Relaxed surfaces of Mg2NdFeO6 (Pc)

Miller indices refer to the conventional cell with roughly a = 5.2 Å, b = 5.4 Å, c = 9.2 Å, beta = 124.6°. A slab's termination, or an adsorbate's site, needn't be the most stable one. Unless it was free, the lattice is the bulk crystal's, which may come from another functional.

A (010) slab (4 Fe, 8 Mg, 4 Nd and 24 O atoms), relaxed in r2SCAN+U:
40
Lattice="5.1903 0 0 0.0211 7.5461 0 0 0 26.2966" pbc="T T F"
O 1.097 5.845 8.143
O 0.534 1.949 8.162
O 3.015 4.072 8.708
Mg 0.261 0.069 8.983
Mg 2.571 2.124 9.034
Fe 2.595 5.846 9.115
O 2.269 0.155 9.217
Nd 0.126 4.059 9.286
O 4.264 6.245 9.957
O 4.366 1.697 10.109
O 1.593 2.523 10.75
O 1.778 5.414 10.855
Nd 2.743 0.221 11.509
O 4.622 3.939 11.567
Fe 0.06 2.174 11.768
Mg 0.088 5.844 11.821
O 0.424 0.366 12.024
Mg 2.614 3.815 12.074
O 3.724 1.954 12.74
O 3.74 6.382 13.102
O 1.134 2.609 13.194
O 1.14 5.726 13.555
Mg 0.008 0.041 14.221
O 3.03 4.14 14.272
Mg 2.673 2.071 14.475
Fe 2.666 5.948 14.527
O 2.016 0.166 14.729
Nd 0.158 3.994 14.786
O 4.363 1.641 15.441
O 4.199 6.296 15.546
O 1.781 5.47 16.186
O 1.658 2.472 16.339
Nd 2.71 0.286 17.009
O 4.874 3.928 17.079
Fe 5.179 2.073 17.181
Mg 2.866 3.842 17.312
Mg 5.176 5.897 17.261
O 0.409 0.299 17.588
O 3.139 5.722 18.132
O 3.681 2.072 18.152

A (11-3) slab (8 Fe, 16 Mg, 8 Nd and 48 O atoms, net moment 0.2 μB), relaxed in r2SCAN+U with the first 32 atoms held:
80
Lattice="7.5155 0 0 0.3611 10.6338 0 0 0 26.3843" pbc="T T F"
O 2.894 7.443 11.139
O 4.709 5.736 11.638
Mg 4.701 8.507 11.718
Mg 6.519 0.579 12.03
Mg 4.97 3.493 12.023
Mg 6.675 5.88 12.014
Nd 0.909 8.425 11.956
Fe 2.754 0.528 12.058
O 4.545 1.203 12.07
Fe 2.934 5.844 12.058
Nd 1.103 3.36 12.21
O 0.989 0.069 12.25
O 1.123 5.856 12.609
O 3.23 4.176 12.911
O 6.299 7.579 13.136
O 3.671 9.667 13.088
O 6.977 2.067 13.297
O 6.213 4.481 13.511
O 2.438 1.546 13.623
O 3.203 6.754 13.628
O 6.825 10.088 13.803
O 1.125 8.381 14.302
Mg 0.755 0.518 14.382
Nd 4.479 0.436 14.62
Mg 2.934 3.224 14.694
Fe 6.685 3.173 14.722
O 0.96 3.848 14.733
Mg 1.386 6.138 14.687
Mg 3.091 8.525 14.677
Fe 6.865 8.489 14.721
O 4.92 2.713 14.914
Nd 5.034 6.005 14.874
O 2.902 5.781 7.773
O 6.438 9.876 8.219
O 6.528 4.746 8.349
O 2.126 6.706 8.341
O 2.679 1.13 8.476
O 0.901 3.382 9.017
Mg 2.753 2.988 9.316
Fe 6.676 3.216 9.331
Mg 0.731 5.422 9.331
Nd 4.811 5.744 9.348
O 4.876 8.052 9.277
Fe 6.741 8.615 9.346
Mg 2.888 8.436 9.391
Nd 4.731 0.596 9.496
O 4.753 3.092 9.516
O 1.052 9.154 9.535
Mg 1.105 0.537 9.602
O 6.892 1.505 10.101
O 7.147 6.924 10.226
O 2.457 4.884 10.484
O 3.395 10.034 10.614
O 2.276 1.826 10.891
O 6.736 4.18 11.001
O 6.315 9.55 11.033
O 5.063 8.476 15.279
O 7.16 6.848 15.581
O 7.287 1.735 15.729
O 2.651 10.233 15.662
O 3.444 4.57 16.084
O 2.583 7.187 16.101
O 6.404 4.3 16.243
O 7.165 9.515 16.264
O 2.946 2.18 16.879
Mg 4.794 3.129 16.934
O 4.678 0.237 17.014
Fe 3.041 5.87 17.34
Fe 2.862 0.412 17.396
Mg 6.587 0.696 17.354
Nd 0.812 3.167 17.352
Nd 1.444 8.705 17.426
Mg 5.078 8.691 17.365
Mg 6.831 6.181 17.461
O 4.819 6.46 17.529
O 1.074 0.556 17.927
O 1.237 5.51 17.907
O 6.266 2.493 18.143
O 6.824 8.155 18.205
O 3.427 9.423 18.251

A (10-1) slab (8 Fe, 16 Mg, 8 Nd and 48 O atoms), relaxed in r2SCAN+U with the first 32 atoms held:
80
Lattice="7.5461 0 0 0 10.8708 0 0 0 25.9172" pbc="T T F"
O 7.394 3.897 11.246
O 7.394 9.332 11.246
Mg 3.761 1.048 11.836
Mg 3.761 6.483 11.836
Nd 7.308 1.618 11.939
Fe 1.631 4.076 11.868
Mg 5.461 4.093 11.875
Nd 7.308 7.053 11.939
Fe 1.631 9.511 11.868
Mg 5.461 9.528 11.875
O 3.412 4.374 12.244
O 3.412 9.81 12.244
O 1.167 0.047 12.95
O 5.621 0.334 12.967
O 1.167 5.482 12.95
O 5.621 5.769 12.967
O 1.247 3.042 13.407
O 1.247 8.477 13.407
O 5.871 2.989 13.577
O 5.871 8.424 13.577
O 3.613 1.539 13.841
O 3.613 6.974 13.841
Mg 7.527 4.387 14.431
Mg 7.527 9.823 14.431
Mg 1.681 1.342 14.47
Fe 5.397 1.359 14.463
Nd 3.527 3.818 14.535
Mg 1.681 6.778 14.47
Fe 5.397 6.795 14.463
Nd 3.527 9.253 14.535
O 7.178 1.061 14.839
O 7.178 6.496 14.839
O 1.659 3.074 7.953
O 1.659 8.509 7.953
O 1.049 4.245 8.154
O 1.049 9.68 8.154
O 5.703 3.023 8.511
O 5.703 8.458 8.511
O 3.632 1.358 8.764
O 3.632 6.794 8.764
Mg 1.645 1.298 9.244
Mg 1.645 6.733 9.244
Fe 5.415 1.442 9.282
Fe 5.415 6.878 9.282
Nd 3.57 3.75 9.367
Mg 6.933 4.399 9.38
Nd 3.57 9.185 9.367
Mg 6.933 9.834 9.38
O 7.237 1.021 9.451
O 7.237 6.456 9.451
O 5.186 5.219 10.181
O 5.186 10.654 10.181
O 1.975 5.175 10.453
O 1.975 10.61 10.453
O 2.073 2.489 10.918
O 2.073 7.925 10.918
O 5.008 2.369 10.97
O 5.008 7.804 10.97
O 1.609 4.918 15.491
O 1.609 10.353 15.491
O 4.983 5.369 15.551
O 4.983 10.804 15.551
O 5.075 2.451 16.013
O 5.075 7.886 16.013
O 2.133 2.139 16.377
O 2.133 7.574 16.377
Mg 3.834 1.045 17.012
Mg 3.834 6.481 17.012
Nd 7.152 1.455 17.113
Fe 1.704 3.889 17.062
Nd 7.152 6.89 17.113
Fe 1.704 9.324 17.062
O 7.336 3.78 17.39
Mg 5.328 4.284 17.389
O 7.336 9.216 17.39
Mg 5.328 9.719 17.389
O 3.338 4.528 17.578
O 3.338 9.964 17.578
O 5.46 0.689 18.165
O 5.46 6.124 18.165

A (001) slab (4 Fe, 8 Mg, 4 Nd and 24 O atoms, net moment 2 μB), relaxed in r2SCAN+U with the first 16 atoms held:
40
Lattice="5.1903 0 0 0 5.4354 0 0 0 29.3017" pbc="T T F"
Mg 5.173 1.048 11.881
O 4.145 2.393 13.145
O 3.689 5.388 13.063
Fe 2.605 1.359 13.524
Mg 0.016 4.093 13.581
O 1.108 0.334 13.744
O 1.718 2.989 13.996
O 2.976 1.061 15.306
Nd 0.076 1.618 15.428
O 4.573 3.897 15.512
Mg 2.567 4.387 15.654
O 1.083 0.047 16.836
O 1.539 3.042 16.918
Fe 5.189 4.076 17.297
Mg 2.601 1.342 17.354
O 3.693 5.102 17.517
O 2.876 1.049 7.703
O 4.561 3.899 7.937
Nd 5.02 1.592 7.966
Mg 2.672 4.583 8.345
O 1.022 0.119 9.271
O 1.542 3.117 9.265
Fe 0.003 4.094 9.725
Mg 2.524 1.412 9.782
O 3.694 5.144 10.001
O 4.31 2.436 10.143
O 0.388 4.354 11.504
O 1.963 1.56 11.705
Nd 2.675 3.827 11.71
O 4.278 2.49 17.707
O 0.384 4.334 19.099
O 1.945 1.501 19.211
Nd 2.704 3.79 19.206
Mg 0.054 0.975 19.678
O 4.054 2.405 20.718
O 3.761 5.289 20.765
Fe 2.63 1.243 21.036
Mg 0.043 3.972 21.198
O 1.223 0.221 21.399
O 1.602 2.702 21.634

A (111) slab (8 Fe, 16 Mg, 8 Nd and 48 O atoms, net moment 0.8 μB), relaxed in r2SCAN+U with the first 31 atoms held:
80
Lattice="7.5155 0 0 -0.332 10.6553 0 0 0 26.0212" pbc="T T F"
O 1.003 6.978 11.317
O 4.709 2.265 11.664
Nd 4.493 4.61 11.696
O 1.123 1.294 11.789
Fe 2.934 1.845 11.774
Mg 6.675 1.89 11.81
Mg 0.77 4.849 11.777
Fe 2.769 7.172 11.775
Mg 6.533 7.201 11.826
Nd 4.702 9.685 11.95
Mg 1.054 9.873 12.081
O 4.559 7.165 12.45
O 3.203 0.28 12.692
O 2.453 5.613 12.801
O 6.829 8.988 12.769
O 7.255 3.485 12.944
O 2.297 8.39 13.077
O 6.991 5.942 13.32
O 2.894 2.772 13.368
O 6.299 0.776 13.514
O 4.934 4.328 13.975
O 0.793 10.27 14.323
Nd 0.909 1.96 14.355
Mg 4.701 2.199 14.436
Fe 6.7 4.522 14.433
O 4.722 9.299 14.448
Fe 6.533 9.85 14.433
Mg 2.949 4.551 14.484
Mg 2.759 9.895 14.468
Nd 1.118 7.035 14.608
Mg 4.985 7.223 14.74
O 2.291 3.034 7.784
O 6.51 0.861 8.176
O 2.652 7.747 8.212
O 5.99 6.143 8.33
O 4.6 9.456 8.477
O 0.756 4.886 8.87
O 0.635 9.853 9.042
Mg 2.756 4.46 9.091
Nd 0.487 7.212 9.062
Mg 4.532 7.438 9.085
Mg 2.698 9.717 9.058
Fe 6.207 9.994 9.053
Nd 1.041 1.707 9.219
O 4.706 3.912 9.179
Fe 6.429 4.592 9.163
Mg 5.091 1.888 9.546
O 3.238 0.947 9.982
O 6.834 2.971 10.03
O 6.135 8.329 10.109
O 3.321 6.145 10.251
O 6.255 0.383 10.572
O 2.956 8.643 10.693
O 6.494 5.479 10.83
O 2.364 3.407 10.863
O 0.956 4.551 15.064
O 6.768 8.284 15.303
O 6.384 2.977 15.421
O 3.296 6.321 15.383
O 3.691 0.843 15.493
O 6.202 5.777 15.74
O 6.789 0.16 16.017
O 3.118 3.487 16.248
O 2.453 8.84 16.303
O 1.284 1.659 16.78
O 1.044 6.775 17.039
Mg 1.059 10.275 17.05
Fe 3.136 1.83 17.087
Fe 2.897 7.13 17.119
Nd 4.511 9.998 17.069
Mg 6.912 2.176 17.202
Mg 1.3 4.742 17.163
Mg 6.742 7.595 17.151
Nd 4.973 4.537 17.266
O 4.7 7.613 17.366
O 4.905 2.1 17.65
O 6.899 9.515 17.842
O 7.157 3.996 17.936
O 2.998 0.337 18.079
O 3.021 5.622 18.068
